Relaxed structures from a DFT study of interstitial H at the Σ5 (310)[001] symmetric tilt grain boundary in L12 Al3Sc

They can include metastable forms and reference structures, such as a clean host or a free molecule. Learned potentials proposed many of the starting structures, and made any amorphous part.

A periodic cell (Al132HSc44), relaxed in r2SCAN with the first 24 atoms held:
177
Lattice="8.1732 0 0 4.0866 12.923 0 0 0 29.1493" pbc="T T T"
Al 3.065 8.679 0.652
Al 7.152 8.679 0.652
Al 3.065 2.18 0.864
Al 7.152 2.18 0.864
Al 1.022 0.281 1.239
Al 5.108 0.281 1.239
Al 5.108 6.674 1.205
Al 9.195 6.674 1.205
Al 3.065 4.714 1.862
Al 7.152 4.714 1.862
Sc 7.152 11.267 1.947
Sc 11.238 11.267 1.947
Al 3.065 8.885 27.265
Al 7.152 8.885 27.265
Al 3.065 2.257 27.366
Al 7.152 2.257 27.366
Sc 5.108 10.694 28.375
Sc 9.195 10.694 28.375
Al 7.152 12.734 28.604
Al 11.238 12.734 28.604
Sc 5.108 3.984 28.725
Sc 9.195 3.984 28.725
Al 3.065 6.12 28.768
Al 7.152 6.12 28.768
Al 5.108 9.313 2.432
Al 9.194 9.313 2.432
Al 1.022 2.919 2.504
Al 5.108 2.92 2.504
Sc 3.064 7.359 3.217
Sc 7.151 7.359 3.216
Al 3.065 0.922 3.256
Al 7.152 0.922 3.256
Al 5.107 5.431 3.852
Al 9.194 5.431 3.852
Al 5.107 11.91 3.851
Al 9.194 11.91 3.852
Sc 3.065 3.52 4.538
Sc 7.151 3.52 4.537
Al 7.15 9.951 4.49
Al 11.237 9.951 4.49
Al 5.107 8.017 5.147
Al 9.194 8.017 5.147
Al 1.021 1.567 5.154
Al 5.108 1.567 5.154
Al 3.063 6.084 5.814
Al 7.149 6.084 5.814
Sc 7.149 12.546 5.79
Sc 11.236 12.546 5.79
Al 5.107 10.6 6.437
Al 9.193 10.6 6.437
Al 5.106 4.154 6.469
Al 9.193 4.153 6.469
Al 3.063 2.206 7.11
Al 7.15 2.206 7.11
Sc 3.062 8.659 7.108
Sc 7.149 8.659 7.108
Al 1.019 0.27 7.735
Al 5.106 0.27 7.735
Al 5.105 6.724 7.743
Al 9.192 6.724 7.743
Sc 3.061 4.787 8.419
Sc 7.148 4.786 8.42
Al 7.148 11.246 8.371
Al 11.235 11.246 8.373
Al 5.104 9.294 9.045
Al 9.192 9.294 9.045
Al 1.018 2.848 9.066
Al 5.103 2.848 9.066
Sc 3.061 0.893 9.675
Sc 7.148 0.895 9.676
Al 3.062 7.359 9.742
Al 7.148 7.36 9.738
Al 5.104 11.899 10.307
Al 9.192 11.899 10.306
Al 5.101 5.464 10.359
Al 9.193 5.464 10.359
Sc 7.148 9.957 10.914
Sc 11.235 9.953 10.919
Al 3.061 3.441 11.014
Al 7.147 3.438 11.012
Al 1.019 1.52 11.651
Al 5.104 1.519 11.651
Al 5.11 8.058 11.759
Al 9.187 8.059 11.759
Sc 7.148 6.019 12.347
Al 7.148 12.482 12.32
Al 11.235 12.479 12.323
Sc 3.061 6.027 12.372
Al 5.104 4.039 12.69
Al 9.191 4.038 12.69
Al 5.109 10.664 12.796
Al 9.188 10.665 12.796
Sc 3.061 2.225 13.802
Sc 7.148 2.228 13.793
Al 1.018 0.185 14.035
Al 5.104 0.185 14.034
Al 5.128 6.774 14.179
Al 9.17 6.77 14.178
Sc 3.06 8.912 14.169
Sc 7.151 8.92 14.162
Al 5.116 4.23 15.229
Al 9.187 4.229 15.229
Al 5.106 10.743 15.441
Al 9.19 10.743 15.44
Al 3.064 6.231 15.763
Al 7.151 6.228 15.784
Al 7.15 12.661 15.836
Al 11.237 12.658 15.82
H 3.047 8.209 15.97
Al 5.149 8.195 16.438
Al 9.157 8.193 16.437
Sc 1.017 1.664 16.525
Sc 5.11 1.663 16.525
Al 3.063 3.604 17.009
Al 7.15 3.609 17.016
Al 7.15 10.023 17.079
Al 11.238 10.045 17.094
Sc 5.102 5.563 17.789
Sc 9.198 5.563 17.789
Al 5.109 12.012 17.828
Al 9.192 12.011 17.828
Al 3.064 1.022 18.427
Al 7.151 1.018 18.43
Al 7.151 7.489 18.433
Al 3.064 7.472 18.46
Al 1.022 2.974 19.069
Al 5.107 2.974 19.069
Sc 5.1 9.405 19.097
Sc 9.2 9.405 19.097
Al 3.063 4.903 19.727
Al 7.15 4.912 19.725
Al 7.149 11.357 19.723
Al 11.237 11.363 19.727
Sc 1.023 0.38 20.364
Sc 5.107 0.38 20.364
Al 5.11 6.84 20.39
Al 9.192 6.84 20.39
Al 3.063 2.325 21.014
Al 7.15 2.325 21.014
Al 3.064 8.774 21.041
Al 7.15 8.768 21.036
Sc 5.108 4.267 21.685
Sc 9.193 4.267 21.685
Al 5.105 10.717 21.679
Al 9.198 10.717 21.679
Al 3.064 6.202 22.318
Al 7.151 6.202 22.32
Al 7.152 12.654 22.308
Al 11.238 12.654 22.308
Al 1.022 1.678 22.946
Al 5.107 1.678 22.946
Sc 5.109 8.138 22.994
Sc 9.194 8.138 22.994
Al 3.065 3.628 23.619
Al 7.151 3.629 23.62
Al 7.152 10.076 23.64
Al 11.239 10.076 23.642
Sc 5.109 12.028 24.248
Sc 9.195 12.028 24.248
Al 5.108 5.564 24.318
Al 9.193 5.564 24.317
Al 3.066 1.023 24.877
Al 7.152 1.023 24.877
Al 3.066 7.458 24.937
Al 7.153 7.458 24.939
Sc 1.021 2.965 25.486
Sc 5.108 2.965 25.486
Al 5.108 9.484 25.59
Al 9.194 9.484 25.589
Al 7.151 11.401 26.226
Al 11.237 11.401 26.225
Al 3.065 4.86 26.34
Al 7.152 4.86 26.34
Al 1.022 0.445 26.896
Al 5.108 0.445 26.896
Sc 5.108 6.898 26.942
Sc 9.195 6.898 26.941

A periodic cell (Al132HSc44), relaxed in r2SCAN with the first 24 atoms held:
177
Lattice="8.1732 0 0 4.0866 12.923 0 0 0 29.1493" pbc="T T T"
Al 3.065 8.679 0.652
Al 7.152 8.679 0.652
Al 3.065 2.18 0.864
Al 7.152 2.18 0.864
Al 1.022 0.281 1.239
Al 5.108 0.281 1.239
Al 5.108 6.674 1.205
Al 9.195 6.674 1.205
Al 3.065 4.714 1.862
Al 7.152 4.714 1.862
Sc 7.152 11.267 1.947
Sc 11.238 11.267 1.947
Al 3.065 8.885 27.265
Al 7.152 8.885 27.265
Al 3.065 2.257 27.366
Al 7.152 2.257 27.366
Sc 5.108 10.694 28.375
Sc 9.195 10.694 28.375
Al 7.152 12.734 28.604
Al 11.238 12.734 28.604
Sc 5.108 3.984 28.725
Sc 9.195 3.984 28.725
Al 3.065 6.12 28.768
Al 7.152 6.12 28.768
Al 5.108 9.312 2.429
Al 9.194 9.311 2.43
Al 1.022 2.92 2.501
Al 5.108 2.919 2.501
Sc 3.066 7.358 3.214
Sc 7.151 7.358 3.213
Al 3.065 0.921 3.253
Al 7.152 0.921 3.253
Al 5.107 5.429 3.849
Al 9.194 5.43 3.849
Al 5.107 11.909 3.848
Al 9.194 11.909 3.849
Sc 3.066 3.518 4.533
Sc 7.151 3.518 4.533
Al 7.151 9.949 4.485
Al 11.237 9.949 4.486
Al 1.022 1.565 5.148
Al 5.108 1.565 5.149
Al 5.107 8.015 5.142
Al 9.194 8.015 5.141
Al 3.063 6.082 5.808
Al 7.151 6.082 5.808
Sc 7.149 12.544 5.785
Sc 11.237 12.544 5.785
Al 5.107 10.598 6.433
Al 9.194 10.597 6.431
Al 5.107 4.151 6.464
Al 9.194 4.151 6.463
Al 3.063 2.204 7.104
Al 7.151 2.204 7.104
Sc 3.063 8.656 7.098
Sc 7.149 8.656 7.098
Al 1.019 0.266 7.729
Al 5.106 0.268 7.727
Al 5.106 6.723 7.741
Al 9.193 6.721 7.736
Sc 3.062 4.783 8.411
Sc 7.148 4.783 8.412
Al 7.149 11.243 8.363
Al 11.236 11.243 8.363
Al 5.105 9.295 9.037
Al 9.192 9.29 9.031
Al 1.018 2.845 9.058
Al 5.105 2.846 9.062
Sc 3.061 0.891 9.667
Sc 7.149 0.891 9.666
Al 3.063 7.355 9.731
Al 7.147 7.356 9.73
Al 5.105 11.893 10.301
Al 9.192 11.899 10.291
Al 5.104 5.462 10.351
Al 9.191 5.456 10.351
Sc 7.154 9.954 10.906
Sc 11.23 9.953 10.906
Al 3.059 3.435 11.005
Al 7.15 3.436 11.005
Al 1.019 1.519 11.646
Al 5.105 1.516 11.64
Al 9.192 8.056 11.745
Al 5.106 8.061 11.759
Al 7.146 12.481 12.315
Al 11.237 12.481 12.314
Sc 3.067 6.019 12.356
Sc 7.145 6.02 12.356
Al 5.105 4.028 12.676
Al 9.192 4.038 12.688
Al 5.105 10.65 12.797
Al 9.192 10.678 12.777
Sc 3.06 2.229 13.792
Sc 7.15 2.229 13.792
H 9.192 8.653 13.867
Al 1.018 0.182 14.028
Al 5.105 0.193 14.026
Al 5.107 6.826 14.193
Al 9.193 6.789 14.165
Sc 2.987 8.947 14.174
Sc 7.224 8.95 14.174
Al 9.197 4.231 15.234
Al 5.108 4.262 15.213
Al 5.105 10.737 15.441
Al 9.193 10.791 15.478
Al 3.05 6.26 15.778
Al 7.166 6.26 15.778
Al 7.146 12.655 15.823
Al 11.243 12.656 15.824
Al 5.109 8.216 16.447
Sc 1.022 1.658 16.526
Sc 5.108 1.666 16.517
Al 9.195 8.209 16.491
Al 3.066 3.615 17.009
Al 7.151 3.615 17.009
Al 7.154 10.014 17.096
Al 11.233 10.013 17.097
Sc 5.108 5.571 17.791
Sc 9.195 5.558 17.801
Al 5.108 12.007 17.837
Al 9.195 12.01 17.854
Al 3.066 1.02 18.431
Al 7.152 1.02 18.43
Al 3.061 7.492 18.444
Al 7.157 7.493 18.444
Al 1.023 2.973 19.071
Al 5.109 2.976 19.066
Sc 5.107 9.408 19.123
Sc 9.195 9.411 19.139
Al 3.065 4.909 19.728
Al 7.15 4.909 19.728
Al 7.147 11.362 19.738
Al 11.241 11.361 19.738
Sc 1.022 0.382 20.372
Sc 5.109 0.38 20.371
Al 5.109 6.84 20.395
Al 9.195 6.838 20.402
Al 3.065 2.326 21.016
Al 7.151 2.326 21.016
Al 3.067 8.772 21.057
Al 7.15 8.772 21.056
Sc 5.109 4.266 21.686
Sc 9.195 4.265 21.687
Al 5.109 10.719 21.692
Al 9.195 10.72 21.695
Al 3.065 6.201 22.324
Al 7.152 6.201 22.324
Al 7.152 12.656 22.315
Al 11.239 12.656 22.315
Al 1.022 1.679 22.95
Al 5.109 1.679 22.95
Sc 5.109 8.137 23.003
Sc 9.196 8.138 23.004
Al 3.066 3.629 23.622
Al 7.152 3.629 23.622
Al 7.152 10.077 23.65
Al 11.24 10.076 23.65
Al 5.108 5.563 24.32
Al 9.195 5.563 24.321
Sc 5.109 12.03 24.254
Sc 9.196 12.03 24.254
Al 3.066 1.024 24.881
Al 7.152 1.024 24.881
Al 3.067 7.457 24.942
Al 7.153 7.456 24.942
Sc 1.022 2.965 25.488
Sc 5.108 2.966 25.489
Al 5.108 9.484 25.594
Al 9.195 9.485 25.594
Al 7.151 11.402 26.229
Al 11.238 11.402 26.229
Al 3.065 4.86 26.342
Al 7.152 4.86 26.342
Al 1.022 0.446 26.899
Al 5.108 0.446 26.899
Sc 5.108 6.898 26.943
Sc 9.195 6.899 26.944

A periodic cell (Al132HSc44), relaxed in r2SCAN with the first 24 atoms held:
177
Lattice="8.1732 0 0 4.0866 12.923 0 0 0 29.1493" pbc="T T T"
Al 3.065 8.679 0.652
Al 7.152 8.679 0.652
Al 3.065 2.18 0.864
Al 7.152 2.18 0.864
Al 1.022 0.281 1.239
Al 5.108 0.281 1.239
Al 5.108 6.674 1.205
Al 9.195 6.674 1.205
Al 3.065 4.714 1.862
Al 7.152 4.714 1.862
Sc 7.152 11.267 1.947
Sc 11.238 11.267 1.947
Al 3.065 8.885 27.265
Al 7.152 8.885 27.265
Al 3.065 2.257 27.366
Al 7.152 2.257 27.366
Sc 5.108 10.694 28.375
Sc 9.195 10.694 28.375
Al 7.152 12.734 28.604
Al 11.238 12.734 28.604
Sc 5.108 3.984 28.725
Sc 9.195 3.984 28.725
Al 3.065 6.12 28.768
Al 7.152 6.12 28.768
Al 5.108 9.311 2.432
Al 9.195 9.311 2.433
Al 1.023 2.918 2.503
Al 5.109 2.918 2.503
Sc 3.066 7.356 3.217
Sc 7.153 7.356 3.216
Al 3.067 0.919 3.254
Al 7.153 0.919 3.254
Al 5.11 5.428 3.85
Al 9.196 5.428 3.851
Al 5.108 11.905 3.851
Al 9.195 11.905 3.851
Sc 3.068 3.517 4.535
Sc 7.153 3.516 4.535
Al 7.152 9.945 4.49
Al 11.238 9.946 4.49
Al 1.024 1.562 5.149
Al 5.11 1.561 5.15
Al 5.11 8.012 5.149
Al 9.196 8.012 5.15
Al 3.066 6.079 5.814
Al 7.152 6.079 5.814
Sc 7.152 12.539 5.787
Sc 11.239 12.539 5.788
Al 5.11 10.59 6.436
Al 9.196 10.589 6.436
Al 5.111 4.148 6.467
Al 9.197 4.148 6.465
Al 3.065 2.197 7.1
Al 7.156 2.198 7.103
Sc 3.067 8.648 7.113
Sc 7.151 8.648 7.114
Al 1.023 0.259 7.728
Al 5.11 0.259 7.729
Al 5.109 6.715 7.75
Al 9.196 6.717 7.747
Sc 3.065 4.782 8.412
Sc 7.155 4.782 8.416
Al 7.153 11.233 8.368
Al 11.237 11.233 8.369
Al 9.196 9.282 9.05
Al 1.025 2.837 9.056
Al 5.109 2.837 9.057
Al 5.107 9.278 9.051
Sc 3.066 0.875 9.662
Sc 7.157 0.878 9.668
Al 3.066 7.343 9.765
Al 7.152 7.348 9.752
Al 5.11 11.883 10.298
Al 9.196 11.888 10.301
Al 5.107 5.457 10.369
Al 9.202 5.455 10.364
Sc 7.15 9.948 10.913
Sc 11.237 9.954 10.917
Al 3.084 3.417 10.969
Al 7.129 3.423 10.981
Al 1.032 1.504 11.641
Al 5.109 1.505 11.637
Al 5.1 8.044 11.78
Al 9.2 8.052 11.77
Al 7.151 12.475 12.314
Al 11.239 12.471 12.327
Sc 3.047 5.948 12.422
Sc 7.175 5.999 12.386
Al 5.136 4.017 12.676
Al 9.156 3.998 12.655
Al 5.108 10.664 12.792
Al 9.189 10.662 12.793
Sc 7.163 2.224 13.784
Sc 3.059 2.28 13.783
H 2.438 4.289 13.768
Al 1.029 0.194 14.03
Al 5.103 0.199 14.029
Al 5.113 6.804 14.201
Al 9.173 6.842 14.22
Sc 3.066 8.948 14.159
Sc 7.139 8.949 14.159
Al 5.147 4.261 15.222
Al 9.116 4.258 15.213
Al 5.104 10.755 15.441
Al 9.188 10.754 15.44
Al 3.063 6.309 15.805
Al 7.139 6.306 15.817
Al 7.149 12.661 15.818
Al 11.236 12.662 15.813
Al 5.101 8.224 16.442
Sc 1.017 1.683 16.514
Sc 5.102 1.681 16.512
Al 9.191 8.231 16.453
Al 3.058 3.633 16.985
Al 7.141 3.622 17.043
Al 7.145 10.02 17.082
Al 11.233 10.022 17.082
Sc 5.1 5.58 17.798
Sc 9.192 5.576 17.782
Al 5.102 12.021 17.827
Al 9.193 12.021 17.827
Al 3.061 1.033 18.419
Al 7.147 1.032 18.421
Al 3.061 7.508 18.441
Al 7.146 7.507 18.443
Al 1.025 2.987 19.063
Al 5.1 2.986 19.065
Sc 5.103 9.422 19.116
Sc 9.189 9.422 19.116
Al 3.059 4.92 19.723
Al 7.147 4.918 19.724
Al 7.147 11.372 19.726
Al 11.234 11.371 19.726
Sc 1.019 0.391 20.36
Sc 5.106 0.391 20.361
Al 5.103 6.852 20.393
Al 9.192 6.851 20.392
Al 3.061 2.334 21.012
Al 7.148 2.336 21.009
Al 3.061 8.782 21.048
Al 7.148 8.784 21.049
Sc 5.105 4.276 21.683
Sc 9.192 4.275 21.684
Al 5.107 10.729 21.685
Al 9.191 10.729 21.685
Al 3.062 6.211 22.319
Al 7.15 6.211 22.32
Al 7.149 12.663 22.308
Al 11.236 12.663 22.307
Al 1.019 1.685 22.944
Al 5.107 1.686 22.944
Sc 5.107 8.145 22.997
Sc 9.193 8.145 22.998
Al 3.063 3.635 23.619
Al 7.15 3.635 23.619
Al 7.151 10.084 23.643
Al 11.237 10.084 23.643
Al 5.106 5.569 24.318
Al 9.194 5.569 24.318
Sc 5.107 12.036 24.25
Sc 9.194 12.036 24.25
Al 3.064 1.028 24.877
Al 7.151 1.028 24.877
Al 3.065 7.462 24.939
Al 7.152 7.462 24.94
Sc 1.021 2.969 25.487
Sc 5.107 2.969 25.487
Al 5.108 9.488 25.591
Al 9.194 9.488 25.591
Al 7.15 11.404 26.227
Al 11.237 11.404 26.227
Al 3.065 4.863 26.341
Al 7.152 4.863 26.34
Al 1.021 0.447 26.897
Al 5.108 0.447 26.896
Sc 5.108 6.901 26.943
Sc 9.194 6.901 26.942

A periodic cell (Al132HSc44), relaxed in r2SCAN with the first 24 atoms held:
177
Lattice="8.1732 0 0 4.0866 12.923 0 0 0 29.1493" pbc="T T T"
Al 3.065 8.679 0.652
Al 7.152 8.679 0.652
Al 3.065 2.18 0.864
Al 7.152 2.18 0.864
Al 1.022 0.281 1.239
Al 5.108 0.281 1.239
Al 5.108 6.674 1.205
Al 9.195 6.674 1.205
Al 3.065 4.714 1.862
Al 7.152 4.714 1.862
Sc 7.152 11.267 1.947
Sc 11.238 11.267 1.947
Al 3.065 8.885 27.265
Al 7.152 8.885 27.265
Al 3.065 2.257 27.366
Al 7.152 2.257 27.366
Sc 5.108 10.694 28.375
Sc 9.195 10.694 28.375
Al 7.152 12.734 28.604
Al 11.238 12.734 28.604
Sc 5.108 3.984 28.725
Sc 9.195 3.984 28.725
Al 3.065 6.12 28.768
Al 7.152 6.12 28.768
Al 5.108 9.313 2.43
Al 9.194 9.313 2.43
Al 1.022 2.921 2.503
Al 5.109 2.921 2.502
Sc 3.065 7.361 3.213
Sc 7.151 7.36 3.215
Al 3.065 0.924 3.254
Al 7.152 0.924 3.254
Al 5.107 5.433 3.849
Al 5.107 11.914 3.848
Al 9.194 11.914 3.848
Al 9.194 5.433 3.85
Sc 3.065 3.523 4.536
Sc 7.152 3.523 4.537
Al 7.15 9.955 4.485
Al 11.237 9.955 4.484
Al 5.107 8.02 5.141
Al 9.194 8.022 5.139
Al 1.022 1.571 5.15
Al 5.108 1.572 5.151
Al 3.063 6.088 5.809
Al 7.149 6.088 5.812
Sc 7.151 12.552 5.785
Sc 11.237 12.552 5.784
Al 5.107 10.607 6.428
Al 9.194 10.607 6.429
Al 5.108 4.159 6.466
Al 9.194 4.157 6.467
Al 3.064 2.211 7.106
Al 7.15 2.211 7.108
Sc 3.06 8.666 7.093
Sc 7.151 8.666 7.099
Al 1.02 0.277 7.731
Al 5.108 0.279 7.73
Al 5.104 6.732 7.74
Al 9.193 6.729 7.737
Sc 3.062 4.79 8.416
Sc 7.149 4.793 8.419
Al 7.151 11.258 8.362
Al 11.236 11.255 8.361
Al 5.103 9.309 9.021
Al 9.195 9.307 9.031
Al 1.019 2.853 9.066
Al 5.105 2.852 9.063
Sc 3.063 0.903 9.672
Sc 7.149 0.899 9.677
Al 3.047 7.369 9.716
Al 7.15 7.374 9.729
Al 5.108 11.91 10.301
Al 9.19 11.909 10.303
Al 5.104 5.466 10.352
Al 9.197 5.467 10.354
Sc 7.148 9.974 10.889
Sc 11.241 9.97 10.901
Al 3.067 3.45 11.015
Al 7.148 3.446 11.018
Al 1.023 1.53 11.653
Al 5.107 1.533 11.653
Al 5.045 8.048 11.676
Al 9.209 8.079 11.759
Sc 7.154 6.053 12.341
Al 7.152 12.491 12.314
Al 11.24 12.478 12.327
Sc 3.067 6.04 12.351
Al 9.196 4.05 12.698
Al 5.113 4.061 12.702
Al 5.121 10.668 12.793
Al 9.184 10.663 12.792
H 6.334 7.673 12.992
Sc 3.067 2.24 13.798
Sc 7.152 2.23 13.798
Al 1.027 0.189 14.03
Al 5.106 0.189 14.03
Al 5.088 6.776 14.202
Al 9.2 6.786 14.198
Sc 3.074 8.925 14.156
Sc 7.173 8.939 14.203
Al 9.2 4.23 15.244
Al 5.098 4.228 15.252
Al 5.11 10.738 15.444
Al 9.208 10.741 15.447
Al 3.057 6.24 15.812
Al 7.153 6.237 15.802
Al 7.156 12.636 15.817
Al 11.242 12.64 15.817
Al 5.111 8.191 16.438
Al 9.204 8.2 16.45
Sc 1.023 1.644 16.528
Sc 5.109 1.646 16.53
Al 3.063 3.596 17.023
Al 7.152 3.599 17.015
Al 7.157 10.001 17.09
Al 11.244 9.993 17.086
Sc 5.106 5.551 17.808
Sc 9.194 5.552 17.806
Al 5.109 11.992 17.837
Al 9.198 11.993 17.838
Al 3.067 1.004 18.432
Al 7.154 1.006 18.433
Al 3.066 7.481 18.442
Al 7.154 7.482 18.434
Al 1.022 2.962 19.074
Al 5.11 2.961 19.075
Sc 5.11 9.395 19.117
Sc 9.198 9.397 19.122
Al 3.063 4.898 19.735
Al 7.153 4.899 19.733
Al 7.153 11.348 19.734
Al 11.24 11.348 19.735
Sc 1.024 0.369 20.369
Sc 5.11 0.369 20.369
Al 5.11 6.832 20.398
Al 9.197 6.831 20.398
Al 3.065 2.316 21.018
Al 7.152 2.316 21.017
Al 3.067 8.764 21.052
Al 7.153 8.764 21.051
Sc 5.109 4.259 21.689
Sc 9.196 4.258 21.69
Al 5.11 10.71 21.689
Al 9.197 10.711 21.69
Al 3.066 6.195 22.325
Al 7.153 6.195 22.325
Al 7.154 12.647 22.313
Al 11.24 12.647 22.313
Al 1.023 1.672 22.949
Al 5.109 1.671 22.949
Sc 5.11 8.132 23.002
Sc 9.197 8.132 23.002
Al 3.066 3.623 23.623
Al 7.153 3.623 23.623
Al 7.154 10.071 23.647
Al 11.24 10.071 23.647
Al 5.109 5.559 24.322
Al 9.196 5.559 24.322
Sc 5.11 12.025 24.253
Sc 9.197 12.025 24.253
Al 3.067 1.019 24.881
Al 7.153 1.019 24.881
Al 3.067 7.453 24.942
Al 7.154 7.453 24.942
Sc 1.022 2.962 25.488
Sc 5.109 2.961 25.488
Al 5.109 9.481 25.592
Al 9.195 9.481 25.592
Al 7.152 11.399 26.228
Al 11.238 11.4 26.228
Al 3.066 4.858 26.342
Al 7.152 4.858 26.343
Al 1.022 0.444 26.898
Al 5.109 0.444 26.898
Sc 5.108 6.897 26.944
Sc 9.195 6.897 26.943

A periodic cell (Al132HSc44), relaxed in r2SCAN with the first 24 atoms held:
177
Lattice="8.1732 0 0 4.0866 12.923 0 0 0 29.1493" pbc="T T T"
Al 3.065 8.679 0.652
Al 7.152 8.679 0.652
Al 3.065 2.18 0.864
Al 7.152 2.18 0.864
Al 1.022 0.281 1.239
Al 5.108 0.281 1.239
Al 5.108 6.674 1.205
Al 9.195 6.674 1.205
Al 3.065 4.714 1.862
Al 7.152 4.714 1.862
Sc 7.152 11.267 1.947
Sc 11.238 11.267 1.947
Al 3.065 8.885 27.265
Al 7.152 8.885 27.265
Al 3.065 2.257 27.366
Al 7.152 2.257 27.366
Sc 5.108 10.694 28.375
Sc 9.195 10.694 28.375
Al 7.152 12.734 28.604
Al 11.238 12.734 28.604
Sc 5.108 3.984 28.725
Sc 9.195 3.984 28.725
Al 3.065 6.12 28.768
Al 7.152 6.12 28.768
Al 5.108 9.312 2.432
Al 9.194 9.312 2.432
Al 1.022 2.92 2.503
Al 5.108 2.919 2.503
Sc 3.065 7.358 3.216
Sc 7.152 7.358 3.216
Al 3.065 0.921 3.254
Al 7.152 0.921 3.254
Al 5.107 11.908 3.85
Al 5.108 5.43 3.85
Al 9.194 5.43 3.851
Al 9.194 11.908 3.85
Sc 3.065 3.519 4.536
Sc 7.152 3.519 4.536
Al 7.15 9.949 4.489
Al 11.237 9.949 4.489
Al 5.108 8.016 5.147
Al 9.194 8.016 5.147
Al 1.021 1.565 5.151
Al 5.108 1.565 5.151
Al 3.063 6.082 5.813
Al 7.15 6.083 5.813
Sc 7.15 12.544 5.787
Sc 11.237 12.544 5.786
Al 5.107 10.596 6.434
Al 9.194 10.597 6.434
Al 5.107 4.152 6.467
Al 9.193 4.152 6.467
Al 3.064 2.204 7.107
Al 7.15 2.204 7.105
Sc 3.063 8.655 7.108
Sc 7.15 8.655 7.108
Al 1.02 0.267 7.73
Al 5.106 0.267 7.729
Al 5.107 6.721 7.745
Al 9.192 6.721 7.745
Sc 3.062 4.787 8.417
Sc 7.149 4.786 8.417
Al 7.149 11.242 8.367
Al 11.235 11.242 8.365
Al 5.106 9.29 9.042
Al 9.191 9.29 9.043
Al 1.018 2.845 9.061
Al 5.106 2.844 9.061
Sc 3.062 0.888 9.674
Sc 7.149 0.889 9.666
Al 3.062 7.356 9.745
Al 7.149 7.355 9.75
Al 5.104 11.894 10.296
Al 9.193 11.894 10.296
Al 5.107 5.463 10.363
Al 9.189 5.463 10.363
Sc 7.149 9.958 10.911
Sc 11.235 9.956 10.907
Al 3.062 3.44 10.995
Al 7.148 3.435 11.004
Al 1.013 1.51 11.639
Al 5.112 1.51 11.639
Al 5.107 8.057 11.759
Al 9.19 8.058 11.759
Al 7.148 12.467 12.322
Al 11.235 12.479 12.313
Sc 3.062 6.016 12.371
Sc 7.149 5.999 12.391
Al 5.098 4.019 12.674
Al 9.199 4.019 12.674
Al 5.099 10.663 12.788
Al 9.198 10.663 12.788
Sc 3.062 2.211 13.742
Sc 7.149 2.236 13.79
Al 1.012 0.188 14.031
Al 5.112 0.187 14.031
Al 5.11 6.837 14.185
Al 9.191 6.838 14.185
Sc 3.063 8.937 14.151
Sc 7.149 8.961 14.158
Al 5.2 4.311 15.198
Al 9.104 4.311 15.197
Al 5.088 10.736 15.437
Al 9.209 10.736 15.437
H 3.062 2.373 15.834
Al 3.065 6.233 15.758
Al 7.152 6.298 15.788
Al 7.152 12.573 15.797
Al 11.238 12.701 15.832
Al 5.102 8.213 16.441
Al 9.202 8.213 16.441
Sc 1.109 1.706 16.502
Sc 5.022 1.706 16.501
Al 7.152 3.6 17.021
Al 3.066 3.707 17.145
Al 7.15 10 17.074
Al 11.237 10.027 17.078
Sc 5.113 5.565 17.797
Sc 9.19 5.565 17.797
Al 5.103 12.021 17.817
Al 9.2 12.021 17.816
Al 7.152 1.039 18.398
Al 3.065 7.499 18.421
Al 7.152 7.496 18.437
Al 3.066 1.003 18.461
Al 1.023 2.976 19.073
Al 5.11 2.976 19.073
Sc 5.105 9.412 19.109
Sc 9.197 9.413 19.11
Al 7.151 4.911 19.729
Al 7.151 11.362 19.722
Al 11.237 11.365 19.718
Al 3.065 4.935 19.752
Sc 1.016 0.38 20.364
Sc 5.117 0.38 20.364
Al 5.107 6.846 20.394
Al 9.197 6.846 20.394
Al 3.065 2.328 21.015
Al 7.151 2.329 21.014
Al 3.065 8.775 21.045
Al 7.152 8.777 21.046
Sc 5.113 4.271 21.689
Sc 9.191 4.271 21.689
Al 5.11 10.721 21.683
Al 9.194 10.721 21.683
Al 3.065 6.207 22.327
Al 7.152 6.208 22.322
Al 7.153 12.655 22.308
Al 11.239 12.656 22.308
Al 1.023 1.68 22.947
Al 5.108 1.68 22.947
Sc 5.109 8.141 22.998
Sc 9.196 8.141 22.998
Al 3.066 3.631 23.621
Al 7.152 3.631 23.623
Al 7.153 10.08 23.642
Al 11.239 10.079 23.641
Sc 5.109 12.031 24.25
Sc 9.196 12.031 24.25
Al 5.109 5.567 24.321
Al 9.194 5.567 24.321
Al 3.066 1.025 24.877
Al 7.152 1.025 24.878
Al 3.067 7.46 24.941
Al 7.154 7.46 24.94
Sc 1.022 2.966 25.487
Sc 5.108 2.966 25.488
Al 5.108 9.486 25.591
Al 9.195 9.486 25.591
Al 7.151 11.403 26.227
Al 11.238 11.403 26.226
Al 3.065 4.862 26.342
Al 7.152 4.861 26.342
Al 1.022 0.446 26.896
Al 5.108 0.446 26.897
Sc 5.108 6.9 26.943
Sc 9.195 6.901 26.943
